Relaxed point defects in TlSnBr3 (Cmcm)

Each is one defect in a periodic cell, named by the atoms that it adds and removes. Nearby atoms may have rearranged, and its site needn't be the most stable one. Unless it was free, the lattice is the bulk crystal's, which may come from another functional.

In in place of one Sn atom (Br30InSn9Tl10, charge -1), relaxed in r2SCAN+rVV10:
50
Lattice="0 0 11.0661 -10.8089 -6.8754 0 10.8089 -6.8754 0" pbc="T T T"
Br -2.313 -11.663 0.572
Br 2.314 -11.666 0.581
Br -4.343 -4.971 0.589
Br 4.35 -4.973 0.589
Br -0.004 -4.898 0.563
Tl 0.002 -10.407 2.611
Tl -2.161 -3.467 2.718
Tl 2.164 -3.47 2.716
Tl -4.343 -10.329 2.754
Tl 4.346 -10.326 2.759
Br -2.149 -7.867 2.764
Br 2.152 -7.867 2.765
Br -6.515 -7.84 2.768
Br 6.519 -7.836 2.77
Br 0.002 -1.141 2.855
Br -2.176 -11.8 4.85
Br 2.175 -11.797 4.852
Br -4.312 -4.924 4.93
Br 0.001 -4.918 4.91
Br 4.317 -4.928 4.929
Sn -6.504 -6.877 5.527
Sn -2.15 -6.877 5.532
Sn 2.15 -6.877 5.531
Sn 6.507 -6.876 5.527
Sn -0.001 -0.002 5.524
Br -4.313 -8.828 6.13
Br 4.314 -8.826 6.128
Br 0.003 -8.834 6.153
Br -2.173 -1.956 6.2
Br 2.174 -1.957 6.197
Br -0.002 -12.621 8.2
Tl -2.162 -10.289 8.346
Tl 2.165 -10.296 8.337
Br -6.515 -5.922 8.282
Br -2.146 -5.883 8.294
Br 2.149 -5.885 8.293
Br 6.516 -5.916 8.285
Tl -4.344 -3.43 8.299
Tl 4.344 -3.425 8.299
Tl 0 -3.344 8.44
Br 0.007 -8.86 10.497
Br -4.347 -8.786 10.467
Br 4.345 -8.783 10.468
Br -2.314 -2.091 10.476
Br 2.314 -2.097 10.483
Sn -6.568 -6.881 11.06
Sn -2.195 -6.877 11.063
Sn 2.197 -6.878 11.061
Sn 6.568 -6.878 11.059
In 0.002 -0.004 11.061

In in place of one Sn atom (Br30InSn9Tl10, charge +1), loosely relaxed in r2SCAN+rVV10:
50
Lattice="0 0 11.0661 -10.8089 -6.8754 0 10.8089 -6.8754 0" pbc="T T T"
Br -1.931 -11.937 0.495
Br 1.912 -11.923 0.498
Br -4.293 -4.87 0.552
Br 0.01 -4.941 0.595
Br 4.363 -4.905 0.577
Br 0.002 -0.775 2.634
Tl -4.32 -10.294 2.845
Tl -0.009 -10.288 2.833
Tl 4.331 -10.299 2.831
Br -6.451 -7.827 2.762
Br -2.164 -7.826 2.759
Br 2.164 -7.849 2.763
Br 6.47 -7.833 2.759
Tl -2.141 -3.417 2.754
Tl 2.152 -3.406 2.774
Br -4.321 -4.903 4.948
Br 0.002 -4.925 4.913
Br -2.149 -11.795 5.007
Br 2.146 -11.796 4.989
Br 4.322 -4.902 4.951
Sn -6.468 -6.875 5.52
Sn -2.141 -6.872 5.528
Sn 2.145 -6.875 5.533
Sn 6.475 -6.881 5.532
Sn -0.001 0 5.518
Br -2.145 -1.962 6.046
Br 2.142 -1.964 6.027
Br -4.316 -8.853 6.106
Br 4.323 -8.853 6.106
Br -0.002 -8.829 6.132
Tl -4.322 -3.459 8.22
Tl 4.326 -3.455 8.203
Tl 0.016 -3.426 8.231
Tl -2.142 -10.341 8.291
Tl 2.145 -10.34 8.275
Br -6.465 -5.922 8.301
Br -2.136 -5.887 8.292
Br 2.159 -5.905 8.294
Br 6.464 -5.915 8.291
Br 0.006 -12.978 8.436
Br 4.325 -8.882 10.488
Br -4.348 -8.84 10.474
Br 0.013 -8.814 10.462
Br -1.891 -1.821 10.575
Br 1.954 -1.799 10.577
In 0.008 -13.744 11.063
Sn -6.377 -6.858 11.059
Sn -2.124 -6.864 11.052
Sn 2.144 -6.885 11.062
Sn 6.392 -6.89 11.061
